Relaxed structures: P4mm BaTiO3(100) on Pnma BaCu2Se2(001)

5 cells of BaTiO3(100) on 2 of BaCu2Se2(001), with [001] along [010]; the film is strained by +3.4% and −4.3% in the plane and +1.0% along its normal. The learned potential PET-MAD placed the film on the substrate, for up to three pairs of terminations. DFT then relaxed up to 6 Å on each side of the interface, with the rest of the substrate held and the rest of the film rigid, and the same atoms of each slab alone.

The interface (45 Ba, 40 Cu, 75 O, 40 Se and 25 Ti atoms), relaxed in r2SCAN+rVV10:
225
Lattice="4.1754 0 0 0 19.0213 0 0 0 60.48" pbc="T T F"
Se 3.151 3.125 7.168
Se 3.151 12.636 7.168
Cu 1.068 4.254 7.355
Cu 1.068 13.764 7.355
Cu 3.134 1.033 7.994
Cu 3.134 10.544 7.994
Se 1.038 6.386 8.353
Se 1.038 15.896 8.353
Cu 1.047 8.759 8.784
Cu 1.047 18.27 8.784
Cu 3.126 5.445 9.041
Cu 3.126 14.955 9.041
Se 3.133 9.28 9.874
Se 3.133 18.791 9.874
Ba 1.046 2.587 9.978
Ba 1.046 12.098 9.978
Se 3.132 4.588 11.538
Ba 1.043 7.135 11.527
Se 3.132 14.099 11.538
Ba 1.043 16.646 11.527
Cu 3.131 0.523 12.196
Cu 3.131 10.034 12.196
Cu 1.044 4.016 12.927
Cu 1.044 13.527 12.927
Se 1.044 1.514 12.973
Se 1.044 11.025 12.973
Se 3.131 7.997 13.814
Se 3.131 17.507 13.814
Cu 3.131 5.495 13.859
Cu 3.131 15.005 13.859
Cu 1.044 8.987 14.59
Cu 1.044 18.498 14.59
Se 1.044 4.961 15.215
Se 1.044 14.472 15.215
Ba 3.131 2.296 15.3
Ba 3.131 11.807 15.3
Se 1.044 0.206 16.947
Ba 3.131 7.051 16.863
Se 1.044 9.717 16.947
Ba 3.131 16.562 16.863
Cu 1.044 4.232 17.572
Cu 1.044 13.743 17.572
Cu 3.131 0.739 18.303
Se 3.131 3.241 18.349
Cu 3.131 10.25 18.303
Se 3.131 12.752 18.349
Se 1.044 6.269 19.189
Cu 1.044 8.771 19.235
Se 1.044 15.78 19.189
Cu 1.044 18.282 19.235
Cu 3.131 5.279 19.966
Cu 3.131 14.789 19.966
Se 3.131 9.305 20.591
Se 3.131 18.815 20.591
Ba 1.044 2.459 20.675
Ba 1.044 11.97 20.675
Ba 1.044 7.215 22.238
Ba 1.044 16.725 22.238
Se 3.131 4.549 22.323
Se 3.131 14.06 22.323
Cu 3.131 0.523 22.948
Cu 3.131 10.034 22.948
Se 1.044 1.514 23.725
Cu 1.044 4.016 23.679
Se 1.044 11.025 23.725
Cu 1.044 13.527 23.679
Cu 3.131 5.495 24.611
Se 3.131 7.997 24.565
Cu 3.131 15.005 24.611
Se 3.131 17.507 24.565
Cu 1.044 8.987 25.342
Cu 1.044 18.498 25.342
Se 1.044 4.961 25.967
Se 1.044 14.472 25.967
Ba 3.131 2.296 26.051
Ba 3.131 11.807 26.051
Ba 3.13 7.044 27.593
Ba 3.132 16.632 27.625
Se 1.044 0.22 27.726
Se 1.041 9.741 27.655
Cu 1.042 4.218 28.394
Cu 1.035 13.796 28.371
Cu 3.127 10.165 28.998
Se 3.122 12.701 29.006
Cu 3.131 0.673 29.181
Se 3.129 3.2 29.153
Se 1.042 6.319 29.867
Cu 1.041 8.759 29.911
Se 1.047 15.843 29.925
Cu 1.043 18.373 30.217
Cu 3.137 14.726 30.486
Cu 3.131 5.353 30.623
Se 3.13 9.32 31.298
Ba 1.029 11.821 31.301
Se 3.132 18.876 31.499
Ba 1.04 2.595 31.655
Se 3.099 13.692 32.676
Se 3.111 4.826 32.919
Ba 1.064 7.423 33.035
Ba 1.05 16.049 33.132
O 3.052 7.915 34.922
O 3.045 15.755 35.047
O 0.92 9.789 35.158
Ti 3.325 13.662 35.24
O 3.015 0.393 35.26
O 0.909 2.281 35.316
Ti 3.32 9.84 35.343
O 3.107 11.756 35.253
O 0.911 13.787 35.299
Ti 3.303 5.966 35.415
O 0.92 6.076 35.399
O 0.921 17.542 35.363
Ti 3.329 2.27 35.502
Ti 3.293 17.588 35.526
O 3.086 4.133 35.679
O 3.18 9.791 37.187
Ba 1.153 11.787 37.183
Ba 1.158 0.388 37.337
Ba 1.126 4.172 37.349
O 3.143 6.186 37.347
Ba 1.149 7.97 37.279
O 3.136 13.734 37.26
Ba 1.148 15.567 37.28
O 3.153 17.494 37.349
O 3.187 2.157 37.377
O 3.103 4.173 39.311
O 0.965 6.095 39.345
O 3.079 8.003 39.339
O 0.962 9.891 39.308
O 3.068 11.766 39.255
O 0.955 13.666 39.299
Ti 3.319 13.677 39.301
O 3.085 15.582 39.318
O 0.972 17.478 39.348
O 3.096 0.353 39.367
O 0.98 2.264 39.37
Ti 3.334 2.264 39.397
Ti 3.322 6.09 39.355
Ti 3.33 9.882 39.391
Ti 3.333 17.479 39.413
Ba 1.168 0.364 41.339
O 3.176 2.272 41.338
Ba 1.168 4.168 41.339
O 3.176 6.076 41.338
Ba 1.168 7.972 41.339
O 3.176 9.881 41.338
Ba 1.168 11.776 41.339
O 3.176 13.685 41.338
Ba 1.168 15.581 41.339
O 3.176 17.489 41.338
O 3.098 0.372 43.346
O 0.977 2.286 43.348
Ti 3.336 2.255 43.348
O 3.098 4.176 43.346
O 0.977 6.09 43.348
Ti 3.336 6.059 43.348
O 3.098 7.98 43.346
O 0.977 9.895 43.348
Ti 3.336 9.863 43.348
O 3.098 11.785 43.346
O 0.977 13.699 43.348
Ti 3.336 13.668 43.348
O 3.098 15.589 43.346
O 0.977 17.503 43.348
Ti 3.336 17.472 43.348
Ba 1.168 0.364 45.356
O 3.176 2.272 45.356
Ba 1.168 4.168 45.356
O 3.176 6.076 45.356
Ba 1.168 7.972 45.356
O 3.176 9.881 45.356
Ba 1.168 11.776 45.356
O 3.176 13.685 45.356
Ba 1.168 15.581 45.356
O 3.176 17.489 45.356
O 3.098 0.372 47.364
O 0.977 2.286 47.365
Ti 3.336 2.255 47.365
O 3.098 4.176 47.364
O 0.977 6.09 47.365
Ti 3.336 6.059 47.365
O 3.098 7.98 47.364
O 0.977 9.895 47.365
Ti 3.336 9.863 47.365
O 3.098 11.785 47.364
O 0.977 13.699 47.365
Ti 3.336 13.668 47.365
O 3.098 15.589 47.364
O 0.977 17.503 47.365
Ti 3.336 17.472 47.365
Ba 1.172 0.363 49.352
O 3.178 2.272 49.355
Ba 1.172 4.168 49.352
O 3.178 6.076 49.355
Ba 1.172 7.972 49.352
O 3.178 9.88 49.355
Ba 1.172 11.776 49.352
O 3.178 13.684 49.355
Ba 1.172 15.581 49.352
O 3.178 17.489 49.355
O 3.099 0.367 51.373
O 1.003 2.268 51.421
Ti 3.321 2.267 51.41
O 3.099 4.172 51.373
O 1.003 6.072 51.421
Ti 3.321 6.071 51.41
O 3.099 7.976 51.373
O 1.003 9.877 51.421
Ti 3.321 9.875 51.41
O 3.099 11.78 51.373
O 1.003 13.681 51.421
Ti 3.321 13.679 51.41
O 3.099 15.585 51.373
O 1.003 17.485 51.421
Ti 3.321 17.484 51.41
Ba 1.191 0.365 53.298
O 3.155 2.27 53.316
Ba 1.191 4.169 53.298
O 3.155 6.074 53.316
Ba 1.191 7.973 53.298
O 3.155 9.878 53.316
Ba 1.191 11.777 53.298
O 3.155 13.683 53.316
Ba 1.191 15.582 53.298
O 3.155 17.487 53.316

The strained slab of P4mm BaTiO3(100) alone (25 Ba, 75 O and 25 Ti atoms), relaxed in r2SCAN+rVV10:
125
Lattice="4.1754 0 0 0 19.0213 0 0 0 32" pbc="T T F"
O 3.052 0.367 6.971
O 3.052 4.172 6.971
O 3.052 7.976 6.971
O 3.052 11.78 6.971
O 3.052 15.584 6.971
O 0.904 2.269 7.103
O 0.904 6.073 7.104
O 0.904 9.877 7.104
O 0.904 13.681 7.104
O 0.904 17.486 7.104
Ti 3.325 2.268 7.167
Ti 3.325 6.072 7.167
Ti 3.325 9.876 7.167
Ti 3.325 13.68 7.167
Ti 3.325 17.485 7.167
Ba 1.16 0.366 8.978
Ba 1.159 4.17 8.977
Ba 1.159 7.975 8.978
Ba 1.159 11.779 8.978
Ba 1.159 15.583 8.978
O 3.16 2.269 9.054
O 3.16 6.073 9.055
O 3.16 9.878 9.054
O 3.16 13.682 9.055
O 3.16 17.486 9.054
O 3.086 0.367 11.059
O 0.964 2.268 11.068
Ti 3.335 2.267 11.079
O 3.086 4.171 11.059
O 0.964 6.073 11.068
Ti 3.335 6.071 11.079
O 3.086 7.975 11.059
O 0.964 9.877 11.068
Ti 3.335 9.876 11.079
O 3.086 11.78 11.059
O 0.964 13.681 11.068
Ti 3.335 13.68 11.079
O 3.086 15.584 11.059
O 0.964 17.485 11.068
Ti 3.335 17.484 11.079
Ba 1.165 0.363 13.063
O 3.173 2.271 13.063
Ba 1.165 4.167 13.063
O 3.173 6.076 13.063
Ba 1.165 7.971 13.063
O 3.173 9.88 13.063
Ba 1.165 11.776 13.063
O 3.173 13.684 13.063
Ba 1.165 15.58 13.063
O 3.173 17.488 13.063
O 3.095 0.371 15.071
O 0.974 2.285 15.072
Ti 3.334 2.254 15.072
O 3.095 4.175 15.071
O 0.974 6.09 15.072
Ti 3.334 6.058 15.072
O 3.095 7.979 15.071
O 0.974 9.894 15.072
Ti 3.334 9.863 15.072
O 3.095 11.784 15.071
O 0.974 13.698 15.072
Ti 3.334 13.667 15.072
O 3.095 15.588 15.071
O 0.974 17.502 15.072
Ti 3.334 17.471 15.072
Ba 1.165 0.363 17.081
O 3.173 2.271 17.08
Ba 1.165 4.167 17.081
O 3.173 6.076 17.08
Ba 1.165 7.971 17.081
O 3.173 9.88 17.08
Ba 1.165 11.776 17.081
O 3.173 13.684 17.08
Ba 1.165 15.58 17.081
O 3.173 17.488 17.08
O 3.095 0.371 19.088
O 0.974 2.285 19.09
Ti 3.334 2.254 19.09
O 3.095 4.175 19.088
O 0.974 6.09 19.09
Ti 3.334 6.058 19.09
O 3.095 7.979 19.088
O 0.974 9.894 19.09
Ti 3.334 9.863 19.09
O 3.095 11.784 19.088
O 0.974 13.698 19.09
Ti 3.334 13.667 19.09
O 3.095 15.588 19.088
O 0.974 17.502 19.09
Ti 3.334 17.471 19.09
Ba 1.169 0.363 21.076
O 3.175 2.271 21.079
Ba 1.169 4.167 21.076
O 3.175 6.075 21.079
Ba 1.169 7.971 21.076
O 3.175 9.879 21.079
Ba 1.169 11.775 21.076
O 3.175 13.684 21.079
Ba 1.169 15.58 21.076
O 3.175 17.488 21.079
O 3.096 0.367 23.097
O 1.001 2.267 23.145
Ti 3.318 2.266 23.134
O 3.096 4.171 23.097
O 1.001 6.072 23.145
Ti 3.318 6.07 23.134
O 3.096 7.975 23.097
O 1.001 9.876 23.145
Ti 3.318 9.874 23.134
O 3.096 11.779 23.097
O 1.001 13.68 23.145
Ti 3.318 13.678 23.134
O 3.096 15.584 23.097
O 1.001 17.484 23.145
Ti 3.318 17.483 23.134
Ba 1.188 0.364 25.022
O 3.153 2.269 25.04
Ba 1.188 4.168 25.022
O 3.153 6.073 25.04
Ba 1.188 7.972 25.022
O 3.153 9.878 25.04
Ba 1.188 11.777 25.022
O 3.153 13.682 25.04
Ba 1.188 15.581 25.022
O 3.153 17.486 25.04

The interface (45 Ba, 40 Cu, 75 O, 40 Se and 25 Ti atoms), relaxed in r2SCAN+rVV10:
225
Lattice="4.1754 0 0 0 19.0213 0 0 0 60.48" pbc="T T F"
Se 3.129 9.407 7.036
Se 3.129 18.917 7.036
Ba 1.041 2.257 7.262
Ba 1.041 11.768 7.262
Ba 1.041 7.338 8.532
Ba 1.041 16.849 8.532
Se 3.132 4.642 8.618
Se 3.132 14.152 8.618
Cu 3.133 0.481 9.37
Cu 3.133 9.992 9.37
Cu 1.044 4.056 10.026
Cu 1.044 13.567 10.026
Se 1.045 1.542 10.187
Se 1.045 11.053 10.187
Se 3.132 7.985 10.927
Se 3.132 17.495 10.927
Cu 3.132 5.466 10.972
Cu 3.132 14.977 10.972
Cu 1.047 8.923 11.765
Cu 1.047 18.434 11.765
Se 1.044 4.961 12.347
Se 1.044 14.472 12.347
Ba 3.131 2.296 12.431
Ba 3.131 11.807 12.431
Ba 3.131 7.051 13.994
Ba 3.131 16.562 13.994
Se 1.044 0.206 14.079
Se 1.044 9.717 14.079
Cu 1.044 4.232 14.704
Cu 1.044 13.743 14.704
Cu 3.131 0.739 15.435
Cu 3.131 10.25 15.435
Se 3.131 3.241 15.481
Se 3.131 12.752 15.481
Se 1.044 6.269 16.321
Se 1.044 15.78 16.321
Cu 1.044 8.771 16.367
Cu 1.044 18.282 16.367
Cu 3.131 5.279 17.098
Cu 3.131 14.789 17.098
Se 3.131 9.305 17.723
Se 3.131 18.815 17.723
Ba 1.044 2.459 17.807
Ba 1.044 11.97 17.807
Ba 1.044 7.215 19.37
Ba 1.044 16.725 19.37
Se 3.131 4.549 19.455
Se 3.131 14.06 19.455
Cu 3.131 0.523 20.079
Cu 3.131 10.034 20.079
Cu 1.044 4.016 20.811
Cu 1.044 13.527 20.811
Se 1.044 1.514 20.856
Se 1.044 11.025 20.856
Cu 3.131 5.495 21.742
Se 3.131 7.997 21.697
Cu 3.131 15.005 21.742
Se 3.131 17.507 21.697
Cu 1.044 8.987 22.474
Cu 1.044 18.498 22.474
Se 1.044 4.961 23.098
Se 1.044 14.472 23.098
Ba 3.131 2.296 23.183
Ba 3.131 11.807 23.183
Ba 3.131 7.051 24.746
Ba 3.131 16.562 24.746
Se 1.044 0.206 24.831
Se 1.044 9.717 24.831
Cu 1.044 4.232 25.455
Cu 1.044 13.743 25.455
Cu 3.131 0.739 26.186
Se 3.131 3.241 26.232
Cu 3.131 10.25 26.186
Se 3.131 12.752 26.232
Se 1.044 6.269 27.073
Cu 1.044 8.771 27.118
Se 1.044 15.78 27.073
Cu 1.044 18.282 27.118
Cu 3.131 5.279 27.85
Cu 3.131 14.789 27.85
Se 3.129 9.329 28.427
Se 3.13 18.884 28.466
Ba 1.043 2.396 28.643
Ba 1.041 11.831 28.597
Ba 1.037 7.353 30.044
Ba 1.044 16.921 30.049
Se 3.13 4.483 30.12
Se 3.123 13.98 30.127
Cu 3.12 0.803 31.41
Cu 1.036 13.521 31.363
Cu 1.037 4.114 31.563
Se 1.033 1.723 31.945
Cu 3.115 10.256 31.904
Se 1.028 11.222 31.954
Cu 3.134 15.249 31.992
Cu 3.115 5.572 32.137
Se 3.137 17.498 32.448
Se 3.124 7.843 32.467
Cu 1.05 6.801 33.414
Cu 1.061 18.008 33.482
Ba 3.183 1.118 35.317
O 1.002 6.756 35.321
Ba 3.218 12.464 35.312
Ba 3.158 4.856 35.43
O 0.991 14.362 35.449
O 0.995 18.242 35.368
O 0.988 2.996 35.466
Ba 3.152 8.751 35.513
O 0.99 10.606 35.511
Ba 3.159 16.247 35.499
Ti 1.138 2.97 37.313
O 2.996 2.976 37.342
O 2.993 6.771 37.341
Ti 1.148 14.367 37.327
O 2.998 14.366 37.348
O 2.992 18.219 37.325
O 0.908 1.075 37.37
O 0.918 4.896 37.372
Ti 1.152 6.779 37.414
O 0.939 8.665 37.373
Ti 1.145 10.622 37.357
O 3.001 10.624 37.383
O 0.907 12.498 37.429
O 0.939 16.31 37.355
Ti 1.156 18.212 37.383
Ba 3.168 1.095 39.388
O 0.999 2.987 39.422
Ba 3.167 4.854 39.397
O 1.01 6.781 39.366
Ba 3.169 8.713 39.406
O 0.995 10.572 39.431
Ba 3.164 12.501 39.405
O 1.001 14.417 39.416
Ba 3.17 16.277 39.394
O 1.01 18.203 39.364
O 0.922 1.085 41.393
Ti 1.161 2.968 41.395
O 2.976 2.999 41.394
O 0.922 4.889 41.393
Ti 1.161 6.772 41.395
O 2.976 6.803 41.394
O 0.922 8.693 41.393
Ti 1.161 10.576 41.395
O 2.976 10.608 41.394
O 0.922 12.498 41.393
Ti 1.161 14.381 41.395
O 2.976 14.412 41.394
O 0.922 16.302 41.393
Ti 1.161 18.185 41.395
O 2.976 18.216 41.394
Ba 3.167 1.077 43.403
O 1 2.985 43.402
Ba 3.167 4.881 43.403
O 1 6.789 43.402
Ba 3.167 8.685 43.403
O 1 10.594 43.402
Ba 3.167 12.489 43.403
O 1 14.398 43.402
Ba 3.167 16.294 43.403
O 1 18.202 43.402
O 0.922 1.085 45.411
Ti 1.161 2.968 45.412
O 2.976 2.999 45.412
O 0.922 4.889 45.411
Ti 1.161 6.772 45.412
O 2.976 6.803 45.412
O 0.922 8.693 45.411
Ti 1.161 10.576 45.412
O 2.976 10.608 45.412
O 0.922 12.498 45.411
Ti 1.161 14.381 45.412
O 2.976 14.412 45.412
O 0.922 16.302 45.411
Ti 1.161 18.185 45.412
O 2.976 18.216 45.412
Ba 3.167 1.077 47.42
O 1 2.985 47.42
Ba 3.167 4.881 47.42
O 1 6.789 47.42
Ba 3.167 8.685 47.42
O 1 10.594 47.42
Ba 3.167 12.489 47.42
O 1 14.398 47.42
Ba 3.167 16.294 47.42
O 1 18.202 47.42
O 0.906 1.082 49.424
Ti 1.161 2.979 49.402
O 2.961 2.982 49.414
O 0.906 4.886 49.424
Ti 1.161 6.783 49.402
O 2.961 6.786 49.414
O 0.906 8.691 49.424
Ti 1.161 10.588 49.402
O 2.961 10.59 49.414
O 0.906 12.495 49.424
Ti 1.161 14.392 49.402
O 2.961 14.395 49.414
O 0.906 16.299 49.424
Ti 1.161 18.196 49.402
O 2.961 18.199 49.414
O 0.986 2.984 51.425
O 0.986 6.788 51.425
O 0.986 10.592 51.425
O 0.986 14.396 51.425
O 0.986 18.201 51.425
Ba 3.164 1.079 51.503
Ba 3.164 4.883 51.503
Ba 3.164 8.687 51.503
Ba 3.164 12.491 51.503
Ba 3.164 16.296 51.503
Ti 1.156 2.979 53.316
Ti 1.156 6.783 53.316
Ti 1.156 10.587 53.316
Ti 1.156 14.392 53.316
Ti 1.156 18.196 53.316
O 2.908 2.983 53.382
O 2.908 6.787 53.382
O 2.908 10.592 53.382
O 2.908 14.396 53.382
O 2.908 18.2 53.382
O 0.877 1.083 53.524
O 0.877 4.887 53.524
O 0.877 8.692 53.524
O 0.877 12.496 53.524
O 0.877 16.3 53.524

The strained slab of P4mm BaTiO3(100) alone (25 Ba, 75 O and 25 Ti atoms), relaxed in r2SCAN+rVV10:
125
Lattice="4.1754 0 0 0 19.0213 0 0 0 32" pbc="T T F"
Ba 3.182 1.091 6.979
O 0.983 2.993 6.953
Ba 3.182 4.895 6.979
O 0.983 6.798 6.953
Ba 3.183 8.699 6.978
O 0.983 10.602 6.953
Ba 3.181 12.504 6.979
O 0.983 14.406 6.953
Ba 3.185 16.308 6.978
O 0.983 18.211 6.953
O 0.918 1.091 8.9
Ti 1.141 2.993 8.863
O 2.997 2.993 8.858
O 0.918 4.896 8.9
Ti 1.141 6.797 8.863
O 2.997 6.798 8.858
O 0.918 8.7 8.9
Ti 1.141 10.601 8.862
O 2.997 10.602 8.857
O 0.918 12.504 8.9
Ti 1.141 14.406 8.863
O 2.996 14.406 8.858
O 0.917 16.308 8.9
Ti 1.141 18.21 8.863
O 2.996 18.21 8.858
Ba 3.162 1.09 10.927
O 0.997 2.994 10.916
Ba 3.162 4.894 10.927
O 0.997 6.798 10.916
Ba 3.162 8.699 10.927
O 0.997 10.602 10.916
Ba 3.162 12.502 10.927
O 0.997 14.407 10.916
Ba 3.162 16.307 10.928
O 0.997 18.211 10.916
O 0.916 1.095 12.911
Ti 1.155 2.978 12.912
O 2.97 3.01 12.912
O 0.916 4.899 12.911
Ti 1.155 6.783 12.912
O 2.97 6.814 12.912
O 0.916 8.704 12.911
Ti 1.155 10.587 12.912
O 2.97 10.618 12.912
O 0.916 12.508 12.911
Ti 1.155 14.391 12.912
O 2.97 14.422 12.912
O 0.916 16.312 12.911
Ti 1.155 18.195 12.912
O 2.97 18.227 12.912
Ba 3.161 1.087 14.92
O 0.994 2.995 14.92
Ba 3.161 4.891 14.92
O 0.994 6.8 14.92
Ba 3.161 8.696 14.92
O 0.994 10.604 14.92
Ba 3.161 12.5 14.92
O 0.994 14.408 14.92
Ba 3.161 16.304 14.92
O 0.994 18.213 14.92
O 0.916 1.095 16.928
Ti 1.155 2.978 16.929
O 2.97 3.01 16.929
O 0.916 4.899 16.928
Ti 1.155 6.783 16.929
O 2.97 6.814 16.929
O 0.916 8.704 16.928
Ti 1.155 10.587 16.929
O 2.97 10.618 16.929
O 0.916 12.508 16.928
Ti 1.155 14.391 16.929
O 2.97 14.422 16.929
O 0.916 16.312 16.928
Ti 1.155 18.195 16.929
O 2.97 18.227 16.929
Ba 3.161 1.087 18.938
O 0.994 2.995 18.937
Ba 3.161 4.891 18.938
O 0.994 6.8 18.937
Ba 3.161 8.696 18.938
O 0.994 10.604 18.937
Ba 3.161 12.5 18.938
O 0.994 14.408 18.937
Ba 3.161 16.304 18.938
O 0.994 18.213 18.937
O 0.9 1.093 20.941
Ti 1.155 2.989 20.919
O 2.955 2.992 20.931
O 0.9 4.897 20.941
Ti 1.155 6.794 20.919
O 2.955 6.796 20.931
O 0.9 8.701 20.941
Ti 1.155 10.598 20.919
O 2.955 10.601 20.931
O 0.9 12.505 20.941
Ti 1.155 14.402 20.919
O 2.955 14.405 20.931
O 0.9 16.31 20.941
Ti 1.155 18.206 20.919
O 2.955 18.209 20.931
O 0.98 2.994 22.942
O 0.98 6.798 22.942
O 0.98 10.603 22.942
O 0.98 14.407 22.942
O 0.98 18.211 22.942
Ba 3.158 1.089 23.021
Ba 3.158 4.893 23.021
Ba 3.158 8.697 23.021
Ba 3.158 12.502 23.021
Ba 3.158 16.306 23.021
Ti 1.15 2.989 24.834
Ti 1.15 6.794 24.834
Ti 1.15 10.598 24.834
Ti 1.15 14.402 24.834
Ti 1.15 18.206 24.834
O 2.902 2.994 24.9
O 2.902 6.798 24.9
O 2.902 10.602 24.9
O 2.902 14.406 24.9
O 2.902 18.211 24.9
O 0.871 1.093 25.041
O 0.871 4.898 25.041
O 0.871 8.702 25.041
O 0.871 12.506 25.041
O 0.871 16.311 25.041

The interface (45 Ba, 40 Cu, 75 O, 40 Se and 25 Ti atoms), relaxed in r2SCAN+rVV10:
225
Lattice="4.1754 0 0 0 19.0213 0 0 0 60.48" pbc="T T F"
Se 1.049 6.055 7.205
Se 1.049 15.566 7.205
Cu 1.041 8.428 7.699
Cu 1.041 17.939 7.699
Cu 3.136 5.602 8.172
Cu 3.136 15.113 8.172
Se 3.13 -0.001 8.455
Se 3.13 9.509 8.455
Ba 1.042 2.58 8.706
Ba 1.042 12.091 8.706
Se 3.135 4.534 10.398
Ba 1.044 7.178 10.38
Se 3.135 14.045 10.398
Ba 1.044 16.689 10.38
Cu 3.132 0.508 10.845
Cu 3.132 10.018 10.845
Se 1.044 1.477 11.723
Cu 1.046 3.968 11.732
Se 1.044 10.987 11.723
Cu 1.046 13.478 11.732
Cu 3.131 5.495 12.646
Se 3.131 7.997 12.6
Cu 3.131 15.005 12.646
Se 3.131 17.507 12.6
Cu 1.044 8.987 13.377
Cu 1.044 18.498 13.377
Se 1.044 4.961 14.002
Se 1.044 14.472 14.002
Ba 3.131 2.296 14.086
Ba 3.131 11.807 14.086
Ba 3.131 7.051 15.649
Ba 3.131 16.562 15.649
Se 1.044 0.206 15.734
Se 1.044 9.717 15.734
Cu 1.044 4.232 16.359
Cu 1.044 13.743 16.359
Cu 3.131 0.739 17.09
Se 3.131 3.241 17.135
Cu 3.131 10.25 17.09
Se 3.131 12.752 17.135
Se 1.044 6.269 17.976
Cu 1.044 8.771 18.022
Se 1.044 15.78 17.976
Cu 1.044 18.282 18.022
Cu 3.131 5.279 18.753
Cu 3.131 14.789 18.753
Se 3.131 9.305 19.378
Se 3.131 18.815 19.378
Ba 1.044 2.459 19.462
Ba 1.044 11.97 19.462
Ba 1.044 7.215 21.025
Ba 1.044 16.725 21.025
Se 3.131 4.549 21.11
Se 3.131 14.06 21.11
Cu 3.131 0.523 21.734
Cu 3.131 10.034 21.734
Se 1.044 1.514 22.511
Cu 1.044 4.016 22.466
Se 1.044 11.025 22.511
Cu 1.044 13.527 22.466
Cu 3.131 5.495 23.397
Se 3.131 7.997 23.352
Cu 3.131 15.005 23.397
Se 3.131 17.507 23.352
Cu 1.044 8.987 24.129
Cu 1.044 18.498 24.129
Ba 3.131 2.296 24.838
Se 1.044 4.961 24.753
Ba 3.131 11.807 24.838
Se 1.044 14.472 24.753
Ba 3.131 7.051 26.401
Ba 3.131 16.562 26.401
Se 1.044 0.206 26.486
Se 1.044 9.717 26.486
Cu 1.044 4.232 27.11
Cu 1.044 13.743 27.11
Cu 3.131 0.739 27.841
Cu 3.131 10.25 27.841
Se 3.131 3.241 27.887
Se 3.131 12.752 27.887
Se 1.082 6.255 28.817
Cu 1.063 8.744 28.782
Se 0.995 15.76 28.862
Cu 1.149 18.285 28.97
Cu 3.09 14.979 29.742
Cu 3.167 5.733 29.878
Se 3.161 9.26 30.045
Ba 1.082 2.836 30.139
Ba 1.013 12.077 30.083
Se 3.252 18.826 30.136
Se 2.671 14.009 31.972
Se 3.279 5.003 32.146
Cu 3.214 10.457 32.084
Cu 3.433 0.993 32.158
Ba 1.076 7.545 32.162
Ba 0.417 16.303 32.829
Se 1.362 1.677 32.987
Se 1.135 10.682 33.035
Cu 1.212 4.171 33.225
Cu 0.052 12.786 33.291
O 1.955 8.034 34.95
O 2.071 15.781 34.858
O 0 13.812 35.111
O 1.905 4.284 35.176
Ti 2.222 2.35 35.343
O 4.029 6.186 35.318
Ti 2.317 13.788 35.303
O 4.136 17.557 35.257
O 3.966 2.388 35.427
Ti 2.269 6.167 35.388
Ti 2.214 9.936 35.355
O 2.14 11.964 35.414
O 2.081 0.39 35.535
O 3.962 9.926 35.456
Ti 2.332 17.61 35.51
Ba 0.099 11.893 37.214
O 2.196 13.949 37.169
Ba 0.097 0.491 37.287
O 2.047 2.412 37.347
Ba 0.081 4.273 37.253
O 2.098 6.205 37.256
Ba 0.081 8.056 37.269
O 2.027 9.909 37.291
Ba 0.155 15.656 37.266
O 2.181 17.42 37.323
O 2.035 11.904 39.234
O 2.054 0.435 39.277
Ti 2.263 2.379 39.296
O 4.082 2.369 39.316
O 2.032 4.29 39.302
O 4.085 6.177 39.318
O 2.03 8.073 39.303
Ti 2.261 9.973 39.301
O 4.071 9.992 39.294
O 4.106 13.785 39.298
O 2.036 15.666 39.338
O 4.113 17.559 39.322
Ti 2.275 6.172 39.363
Ti 2.292 13.786 39.366
Ti 2.299 17.578 39.38
Ba 0.117 0.469 41.311
O 2.125 2.365 41.31
Ba 0.117 4.273 41.311
O 2.125 6.169 41.31
Ba 0.117 8.077 41.311
O 2.125 9.973 41.31
Ba 0.117 11.882 41.311
O 2.125 13.777 41.31
Ba 0.117 15.686 41.311
O 2.125 17.582 41.31
O 2.047 0.46 43.319
Ti 2.286 2.382 43.32
O 4.102 2.35 43.32
O 2.047 4.265 43.319
Ti 2.286 6.186 43.32
O 4.102 6.155 43.32
O 2.047 8.069 43.319
Ti 2.286 9.99 43.32
O 4.102 9.959 43.32
O 2.047 11.873 43.319
Ti 2.286 13.794 43.32
O 4.102 13.763 43.32
O 2.047 15.678 43.319
Ti 2.286 17.599 43.32
O 4.102 17.567 43.32
Ba 0.117 0.469 45.328
O 2.125 2.365 45.328
Ba 0.117 4.273 45.328
O 2.125 6.169 45.328
Ba 0.117 8.077 45.328
O 2.125 9.973 45.328
Ba 0.117 11.882 45.328
O 2.125 13.777 45.328
Ba 0.117 15.686 45.328
O 2.125 17.582 45.328
O 2.047 0.46 47.336
Ti 2.286 2.382 47.337
O 4.102 2.35 47.337
O 2.047 4.265 47.336
Ti 2.286 6.186 47.337
O 4.102 6.155 47.337
O 2.047 8.069 47.336
Ti 2.286 9.99 47.337
O 4.102 9.959 47.337
O 2.047 11.873 47.336
Ti 2.286 13.794 47.337
O 4.102 13.763 47.337
O 2.047 15.678 47.336
Ti 2.286 17.599 47.337
O 4.102 17.567 47.337
Ba 0.121 0.469 49.324
O 2.127 2.365 49.327
Ba 0.121 4.273 49.324
O 2.127 6.169 49.327
Ba 0.121 8.077 49.324
O 2.127 9.974 49.327
Ba 0.121 11.882 49.324
O 2.127 13.778 49.327
Ba 0.121 15.686 49.324
O 2.127 17.582 49.327
O 2.049 0.465 51.345
O 2.049 4.269 51.345
O 2.049 8.073 51.345
O 2.049 11.878 51.345
O 2.049 15.682 51.345
Ti 2.271 2.37 51.382
O 4.128 2.369 51.393
Ti 2.271 6.174 51.382
O 4.128 6.173 51.393
Ti 2.271 9.979 51.382
O 4.128 9.977 51.393
Ti 2.271 13.783 51.382
O 4.128 13.781 51.393
Ti 2.271 17.587 51.382
O 4.128 17.586 51.393
Ba 0.14 0.468 53.27
O 2.105 2.367 53.288
Ba 0.14 4.272 53.27
O 2.105 6.171 53.288
Ba 0.14 8.076 53.27
O 2.105 9.975 53.288
Ba 0.14 11.881 53.27
O 2.105 13.78 53.288
Ba 0.14 15.685 53.27
O 2.105 17.584 53.288
